Relaxed structures from a DFT study of these cases:
- the reaction OH* + Hhfac → hfac* + H2O (Hhfac = hexafluoroacetylacetone (enol)) on amorphous HfO2 with 6.7 OH per nm²
- hexafluoroacetylacetone (enol) adsorbed on amorphous HfO2 with 6.7 OH per nm²
- the reaction Hhfac → hfac* + H* (by O-H scission; Hhfac = hexafluoroacetylacetone (enol)) on amorphous HfO2 with 6.7 OH per nm²

They can include metastable forms and reference structures, such as a clean host or a free molecule. Learned potentials proposed many of the starting structures, and made any amorphous part.

A slab (C5F6H16Hf28O65), relaxed in r2SCAN+rVV10 with the first 49 atoms held:
120
Lattice="11.0452 0 0 -0.3012 10.8186 0 0 0 35" pbc="T T F"
H 3.936 6.808 6
O 4.146 7.474 6.655
H 0.503 1.544 7.021
H 2.618 3.776 7.006
O 1.034 0.885 7.479
O 1.971 3.436 7.627
H 6.892 8.544 7.691
O 1.544 9.102 7.87
O 9.528 8.735 8.066
Hf 3.057 7.979 8.209
H 4.377 10.627 8.22
O 2.018 6.307 8.3
O 4.565 9.685 8.312
O 6.901 8.256 8.61
Hf -0.088 9.996 8.558
O 10.165 4.413 8.75
Hf 2.333 1.742 8.914
O 4.261 1.958 8.916
Hf 1.026 4.792 8.981
H 6.879 6.044 8.958
O 9.872 0.572 9.287
O 6.962 5.309 9.578
O 7.57 2.533 9.751
Hf 8.725 8.243 9.782
O 1.72 0.124 9.932
Hf 5.617 9.168 10.042
O 1.548 3.061 10.13
Hf 8.717 4.309 10.109
O 3.958 7.954 10.117
Hf 5.618 2.347 10.356
O 9.403 6.454 10.39
O 10.53 9.066 10.431
O 5.564 0.263 10.567
Hf 8.797 1.012 10.78
O 7.66 9.826 10.836
O 0.983 5.385 10.872
O 5.046 4.194 10.951
O 6.887 7.56 10.973
O 9.74 2.813 11.216
Hf 6.206 5.764 11.69
O 1.466 8.172 11.661
Hf 0.732 10.249 11.7
Hf -0.152 6.857 11.828
Hf 0.517 3.438 11.92
O 7.726 4.499 11.956
O 4.279 2.08 12.061
O 6.846 1.814 12.203
Hf 3.387 7.977 12.179
O 5.192 9.052 12.168
O 9.959 0.161 12.258
O 0.981 1.478 12.338
O 4.172 6.113 12.328
O 2.797 10.174 12.546
Hf 5.159 0.3 12.636
O 10.297 5.037 12.59
Hf 4.024 4.004 12.76
O 9.405 8.089 12.792
Hf 7.382 8.7 12.751
O 2.087 3.871 13.16
O 6.729 6.889 13.469
O 6.69 10.46 13.506
Hf 7.474 3.121 13.617
O 5.766 4.238 13.608
O 0.45 9.905 13.728
O 0.391 6.865 13.917
Hf 10.785 1.062 13.981
O -0.078 3.154 14.225
O 3.017 8.107 14.245
O 8.858 1.72 14.257
O 4.429 0.154 14.524
Hf 10.22 5.151 14.575
O 8.276 4.705 14.785
Hf 10.158 8.589 14.752
O 7.946 8.765 14.842
Hf 2.25 10.081 14.762
H 5.787 4.868 14.921
O 3.194 5.194 15.022
O 1.557 1.232 15.074
O 6.563 1.864 15.109
Hf 7.915 0.137 15.164
Hf 1.859 3.324 15.156
O 3.891 2.851 15.312
Hf 7.417 6.693 15.379
Hf 1.926 6.8 15.378
O 9.641 10.515 15.401
O 9.459 6.833 15.621
O 0.735 5.043 15.827
O 5.873 5.308 15.84
O 0.987 8.612 15.858
Hf 4.917 1.31 16.097
O 3.09 10.682 16.694
O 6.224 10.687 16.711
Hf 4.188 4.665 16.805
O 6.643 7.634 16.964
H 6.131 9.759 17.001
O 2.945 6.443 17.177
O 2.316 3.594 17.262
H 10.42 0.885 17.408
H 2.432 10.801 17.393
O 9.588 1.427 17.503
F 8.114 3.723 17.493
O 5.011 2.802 17.61
H 1.661 4.237 17.564
H 6.059 7.128 17.55
H 3.153 6.914 17.988
O 0.978 0.711 18.13
C 9.782 2.349 18.422
H 5.422 2.784 18.476
O 4.916 5.527 18.487
C 8.546 3.198 18.639
C 0.978 1.642 18.932
H 5.639 5.18 19.012
F 7.553 2.434 19.144
C 10.92 2.536 19.134
F 3.26 1.18 19.426
F 8.771 4.191 19.503
C 2.174 1.793 19.894
H -0.068 3.329 19.863
F 2.473 3.069 20.153
F 1.842 1.209 21.065

A slab (C5F6H16Hf28O65), relaxed in r2SCAN+rVV10 with the first 49 atoms held:
120
Lattice="11.0452 0 0 -0.3012 10.8186 0 0 0 35" pbc="T T F"
H 3.936 6.808 6
O 4.146 7.474 6.655
H 0.503 1.544 7.021
H 2.618 3.776 7.005
O 1.034 0.885 7.479
O 1.971 3.436 7.627
H 6.892 8.544 7.691
O 1.544 9.102 7.87
O 9.528 8.735 8.066
Hf 3.057 7.979 8.209
H 4.377 10.627 8.22
O 2.018 6.307 8.3
O 4.565 9.685 8.312
O 6.901 8.256 8.61
Hf -0.088 9.996 8.558
O 10.165 4.413 8.75
Hf 2.333 1.742 8.914
O 4.261 1.958 8.916
Hf 1.026 4.792 8.981
H 6.879 6.044 8.958
O 9.872 0.572 9.287
O 6.962 5.309 9.578
O 7.57 2.533 9.751
Hf 8.725 8.243 9.782
O 1.72 0.124 9.932
Hf 5.617 9.168 10.042
O 1.548 3.061 10.13
Hf 8.717 4.309 10.109
O 3.958 7.954 10.117
Hf 5.618 2.347 10.356
O 9.403 6.454 10.39
O 10.53 9.066 10.431
O 5.564 0.263 10.567
Hf 8.797 1.012 10.78
O 7.66 9.826 10.836
O 0.983 5.385 10.872
O 5.046 4.194 10.951
O 6.887 7.56 10.973
O 9.74 2.813 11.216
Hf 6.206 5.764 11.69
O 1.466 8.172 11.661
Hf 0.732 10.249 11.7
Hf -0.152 6.857 11.828
Hf 0.517 3.438 11.92
O 7.726 4.499 11.956
O 4.279 2.08 12.061
O 6.846 1.814 12.203
Hf 3.387 7.977 12.179
O 5.192 9.052 12.168
O 9.973 0.18 12.253
O 1.003 1.491 12.347
O 4.186 6.13 12.349
Hf 5.166 0.3 12.633
O 10.279 5.042 12.576
O 2.793 10.19 12.558
Hf 4.031 3.959 12.803
O 9.409 8.13 12.801
Hf 7.386 8.678 12.765
O 2.069 4 13.152
O 6.816 6.855 13.486
O 6.706 10.455 13.502
Hf 7.481 3.157 13.586
O 5.795 4.316 13.59
O 0.451 9.923 13.732
O 0.413 6.859 13.892
Hf 10.774 1.075 13.983
O -0.066 3.159 14.18
O 8.845 1.751 14.273
O 2.995 8.133 14.258
O 4.459 0.121 14.534
Hf 10.241 5.142 14.556
O 8.283 4.734 14.762
H 5.735 5.007 14.836
Hf 10.144 8.64 14.752
Hf 2.253 10.103 14.755
O 3.865 2.843 14.894
O 7.906 8.741 14.908
O 6.532 1.919 15.046
O 1.539 1.248 15.083
Hf 1.862 3.336 15.107
O 3.213 5.285 15.091
Hf 7.876 0.173 15.161
Hf 7.491 6.662 15.421
Hf 1.876 6.832 15.373
O 9.59 10.543 15.365
O 9.521 6.848 15.534
O 0.76 5.022 15.814
O 5.817 5.462 15.764
O 0.957 8.644 15.867
Hf 4.843 1.472 15.982
O 6.459 0.056 16.712
O 3.087 10.803 16.696
Hf 4.189 4.909 16.83
O 6.406 7.821 17.026
F 9.583 3.465 17.144
H 5.931 9.997 17.052
O 2.583 3.474 17.155
O 2.834 6.539 17.242
H 2.75 0.095 17.408
O 5.214 3.083 17.398
O 8.035 5.728 17.469
H 7.204 8.092 17.548
H 6.155 3.219 17.563
H 5.887 7.18 17.603
H 1.886 3.755 17.759
O 8.8 8.553 17.915
H 2.918 7.079 18.032
C 9.129 5.603 18.084
C 9.506 4.129 18.32
O 5.067 5.938 18.369
C 9.771 7.965 18.413
F -0.115 10.058 18.409
C 9.998 6.576 18.547
H 5.821 5.512 18.791
F 10.679 3.949 18.949
F 8.556 3.515 19.047
H -0.138 6.259 19.032
F 1.037 8.335 19.04
C -0.195 8.886 19.036
F 10.527 9.13 20.323

A slab (C5F6H14Hf28O64), relaxed in r2SCAN+rVV10 with the first 49 atoms held:
117
Lattice="11.0452 0 0 -0.3012 10.8186 0 0 0 35" pbc="T T F"
H 3.936 6.808 6
O 4.146 7.474 6.655
H 0.503 1.544 7.021
H 2.618 3.776 7.005
O 1.034 0.885 7.479
O 1.971 3.436 7.627
H 6.892 8.544 7.691
O 1.544 9.102 7.87
O 9.528 8.735 8.066
Hf 3.057 7.979 8.209
H 4.377 10.627 8.22
O 2.018 6.307 8.3
O 4.565 9.685 8.312
O 6.901 8.256 8.61
Hf -0.088 9.996 8.558
O 10.165 4.413 8.75
Hf 2.333 1.742 8.914
O 4.261 1.958 8.916
Hf 1.026 4.792 8.981
H 6.879 6.044 8.958
O 9.872 0.572 9.287
O 6.962 5.309 9.578
O 7.57 2.533 9.751
Hf 8.725 8.243 9.782
O 1.72 0.124 9.932
Hf 5.617 9.168 10.042
O 1.548 3.061 10.13
Hf 8.717 4.309 10.109
O 3.958 7.954 10.117
Hf 5.618 2.347 10.356
O 9.403 6.454 10.39
O 10.53 9.066 10.431
O 5.564 0.263 10.567
Hf 8.797 1.012 10.78
O 7.66 9.826 10.836
O 0.983 5.385 10.872
O 5.046 4.194 10.951
O 6.887 7.56 10.973
O 9.74 2.813 11.216
Hf 6.206 5.764 11.69
O 1.466 8.172 11.661
Hf 0.732 10.249 11.7
Hf -0.152 6.857 11.828
Hf 0.517 3.438 11.92
O 7.726 4.499 11.956
O 4.279 2.08 12.061
O 6.846 1.814 12.203
Hf 3.387 7.977 12.179
O 5.192 9.052 12.168
O 10.016 0.181 12.216
O 1.027 1.516 12.368
O 4.18 6.124 12.355
O 10.295 5.047 12.624
O 2.797 10.175 12.554
Hf 5.207 0.304 12.679
Hf 3.962 3.931 12.762
O 9.406 8.103 12.83
Hf 7.374 8.727 12.788
O 2.032 4.113 13.155
O 6.761 6.86 13.439
Hf 7.527 3.066 13.618
O 5.787 4.415 13.641
O 6.698 10.444 13.628
O 0.461 9.905 13.728
O 0.43 6.855 13.934
Hf 10.773 1.049 13.983
O 8.845 1.699 14.221
O -0.052 3.15 14.235
O 3.044 8.129 14.249
H 5.512 4.939 14.411
O 4.402 0.191 14.526
O 3.823 2.813 14.546
Hf 10.319 5.141 14.613
Hf 2.264 10.102 14.744
O 8.302 4.716 14.779
Hf 10.178 8.588 14.776
O 7.896 8.648 14.916
O 6.469 1.945 14.954
O 1.534 1.238 15.097
Hf 1.917 3.306 15.09
O 3.412 5.287 15.212
Hf 7.53 6.614 15.26
O 9.608 10.492 15.306
Hf 7.867 0.201 15.395
Hf 1.99 6.832 15.392
O 9.543 6.799 15.662
O 0.903 5.012 15.815
O 1.002 8.621 15.864
Hf 4.7 1.629 15.952
O 6.065 6.079 16.439
O 3.342 0.044 16.698
O 6.149 0.221 16.683
O 8.597 1.753 16.865
O 3.082 3.099 16.934
H 6.527 3.38 16.859
O 5.576 3.332 17.016
Hf 4.415 5.117 16.973
O 3.04 6.805 17.198
H 5.617 10.285 17.232
H 2.626 0.207 17.319
O 8.022 9.816 17.32
F 9.576 4.004 17.667
C 9.372 1.634 17.842
F 0.356 2.835 17.816
H 2.683 2.988 17.804
H 2.864 7.152 18.075
C 10.108 2.925 18.241
C 8.781 10.084 18.275
F 9.383 7.811 18.52
C 9.682 0.492 18.572
O 4.094 5.132 18.94
C 9.025 8.896 19.219
H 10.35 0.568 19.417
F 10.146 3.122 19.561
H 4.647 4.667 19.57
F 7.896 8.601 19.885
F 9.984 9.136 20.126

A slab (C5F6H14Hf28O64), relaxed in r2SCAN+rVV10 with the first 49 atoms held:
117
Lattice="11.0452 0 0 -0.3012 10.8186 0 0 0 35" pbc="T T F"
H 3.936 6.808 6
O 4.146 7.474 6.655
H 0.503 1.544 7.021
H 2.618 3.776 7.006
O 1.034 0.885 7.479
O 1.971 3.436 7.627
H 6.892 8.544 7.691
O 1.544 9.102 7.87
O 9.528 8.735 8.066
Hf 3.057 7.979 8.209
H 4.377 10.627 8.22
O 2.018 6.307 8.3
O 4.565 9.685 8.312
O 6.901 8.256 8.61
Hf -0.088 9.996 8.558
O 10.165 4.413 8.75
Hf 2.333 1.742 8.914
O 4.261 1.958 8.916
Hf 1.026 4.792 8.981
H 6.879 6.044 8.958
O 9.872 0.572 9.287
O 6.962 5.309 9.578
O 7.57 2.533 9.751
Hf 8.725 8.243 9.782
O 1.72 0.124 9.932
Hf 5.617 9.168 10.042
O 1.548 3.061 10.13
Hf 8.717 4.309 10.109
O 3.958 7.954 10.117
Hf 5.618 2.347 10.356
O 9.403 6.454 10.39
O 10.53 9.066 10.431
O 5.564 0.263 10.567
Hf 8.797 1.012 10.78
O 7.66 9.826 10.836
O 0.983 5.385 10.872
O 5.046 4.194 10.951
O 6.887 7.56 10.973
O 9.74 2.813 11.216
Hf 6.206 5.764 11.69
O 1.466 8.172 11.661
Hf 0.732 10.249 11.7
Hf -0.152 6.857 11.828
Hf 0.517 3.438 11.92
O 7.726 4.499 11.956
O 4.279 2.08 12.061
O 6.846 1.814 12.203
Hf 3.387 7.977 12.179
O 5.192 9.052 12.168
O 9.965 0.171 12.236
O 0.994 1.494 12.359
O 4.198 6.137 12.369
O 2.772 10.168 12.546
O 10.288 5.051 12.594
Hf 5.21 0.313 12.665
Hf 4.048 3.954 12.842
O 9.402 8.111 12.835
Hf 7.387 8.756 12.761
O 2.066 4.053 13.148
O 6.83 6.86 13.402
Hf 7.444 3.111 13.61
O 6.703 10.453 13.618
O 5.8 4.377 13.7
O 0.43 9.898 13.72
O 0.406 6.854 13.927
Hf 10.725 1.06 13.972
O -0.075 3.157 14.177
O 8.812 1.73 14.282
O 3.007 8.118 14.259
O 4.391 0.118 14.507
Hf 10.296 5.134 14.577
O 3.812 2.802 14.718
Hf 2.225 10.081 14.728
O 8.313 4.727 14.767
Hf 10.159 8.602 14.777
O 7.863 8.639 14.919
O 6.441 1.893 14.996
H 5.736 5.129 15.025
O 1.487 1.239 15.099
Hf 1.863 3.305 15.07
O 3.277 5.279 15.164
Hf 7.539 6.605 15.193
O 9.593 10.495 15.307
Hf 7.87 0.196 15.394
Hf 1.921 6.82 15.385
O 9.515 6.802 15.647
O 0.818 4.998 15.814
Hf 4.728 1.493 15.943
O 5.882 5.64 15.941
O 0.966 8.63 15.863
O 6.155 0.072 16.678
O 2.998 10.811 16.685
Hf 4.196 4.926 16.948
O 8.441 1.714 16.963
O 2.739 3.32 17.093
O 5.331 3.134 17.249
H 6.294 3.209 17.226
O 2.884 6.619 17.244
H 5.643 10.12 17.209
H 2.589 0.163 17.311
O 8.095 9.743 17.312
H 2.136 3.325 17.844
F 10.421 3.544 17.841
C 9.052 1.635 18.055
H 2.881 7.06 18.096
C 8.739 10.043 18.335
C 9.443 3.012 18.608
F 8.399 3.857 18.561
F 10.242 8.248 18.57
C 9.418 0.501 18.771
O 4.634 5.584 18.777
F 8.208 7.913 19.238
C 9.185 8.827 19.166
H 5.264 5.122 19.335
H 9.951 0.608 19.702
F 9.893 2.985 19.867
F 9.545 9.145 20.418

A slab (C5F6H14Hf28O64), relaxed in r2SCAN+rVV10 with the first 49 atoms held:
117
Lattice="11.0452 0 0 -0.3012 10.8186 0 0 0 35" pbc="T T F"
H 3.936 6.808 6
O 4.146 7.474 6.655
H 0.503 1.544 7.021
H 2.618 3.776 7.006
O 1.034 0.885 7.479
O 1.971 3.436 7.627
H 6.892 8.544 7.691
O 1.544 9.102 7.87
O 9.528 8.735 8.066
Hf 3.057 7.979 8.209
H 4.377 10.627 8.22
O 2.018 6.307 8.3
O 4.565 9.685 8.312
O 6.901 8.256 8.61
Hf -0.088 9.996 8.558
O 10.165 4.413 8.75
Hf 2.333 1.742 8.914
O 4.261 1.958 8.916
Hf 1.026 4.792 8.981
H 6.879 6.044 8.958
O 9.872 0.572 9.287
O 6.962 5.309 9.578
O 7.57 2.533 9.751
Hf 8.725 8.243 9.782
O 1.72 0.124 9.932
Hf 5.617 9.168 10.042
O 1.548 3.061 10.13
Hf 8.717 4.309 10.109
O 3.958 7.954 10.117
Hf 5.618 2.347 10.356
O 9.403 6.454 10.39
O 10.53 9.066 10.431
O 5.564 0.263 10.567
Hf 8.797 1.012 10.78
O 7.66 9.826 10.836
O 0.983 5.385 10.872
O 5.046 4.194 10.951
O 6.887 7.56 10.973
O 9.74 2.813 11.216
Hf 6.206 5.764 11.69
O 1.466 8.172 11.661
Hf 0.732 10.249 11.7
Hf -0.152 6.857 11.828
Hf 0.517 3.438 11.92
O 7.726 4.499 11.956
O 4.279 2.08 12.061
O 6.846 1.814 12.203
Hf 3.387 7.977 12.179
O 5.192 9.052 12.168
O 10.016 0.181 12.216
O 1.027 1.516 12.368
O 4.18 6.124 12.355
O 10.295 5.047 12.625
O 2.797 10.175 12.555
Hf 5.207 0.304 12.679
Hf 3.962 3.931 12.761
O 9.406 8.103 12.831
Hf 7.374 8.727 12.788
O 2.032 4.114 13.155
O 6.76 6.86 13.439
Hf 7.527 3.066 13.618
O 5.787 4.415 13.641
O 6.698 10.444 13.628
O 0.461 9.905 13.728
O 0.43 6.855 13.934
Hf 10.773 1.048 13.983
O 8.845 1.699 14.22
O -0.052 3.15 14.234
O 3.044 8.129 14.248
H 5.511 4.939 14.411
O 4.403 0.191 14.527
O 3.823 2.813 14.546
Hf 10.319 5.141 14.614
Hf 2.264 10.102 14.744
O 8.302 4.716 14.779
Hf 10.177 8.588 14.777
O 7.896 8.647 14.916
O 6.469 1.945 14.954
O 1.534 1.238 15.097
Hf 1.917 3.306 15.089
O 3.413 5.287 15.212
Hf 7.53 6.614 15.26
O 9.608 10.493 15.306
Hf 7.867 0.201 15.395
Hf 1.99 6.832 15.391
O 9.543 6.798 15.663
O 0.903 5.011 15.815
O 1.002 8.621 15.864
Hf 4.699 1.629 15.952
O 6.065 6.08 16.44
O 3.343 0.044 16.697
O 6.15 0.222 16.684
O 8.599 1.754 16.863
O 3.081 3.098 16.934
H 6.526 3.381 16.858
O 5.575 3.333 17.015
Hf 4.414 5.118 16.973
O 3.04 6.805 17.198
H 5.616 10.285 17.23
H 2.627 0.207 17.319
O 8.021 9.817 17.32
F 9.572 4.006 17.673
C 9.368 1.636 17.845
F 0.353 2.837 17.82
H 2.683 2.988 17.803
H 2.862 7.151 18.075
C 10.104 2.926 18.245
C 8.773 10.087 18.28
F 9.421 7.828 18.527
C 9.671 0.495 18.58
O 4.09 5.129 18.939
C 9.015 8.898 19.223
H 10.332 0.572 19.429
F 10.143 3.121 19.565
H 4.642 4.663 19.569
F 7.872 8.571 19.849
F 9.938 9.152 20.163
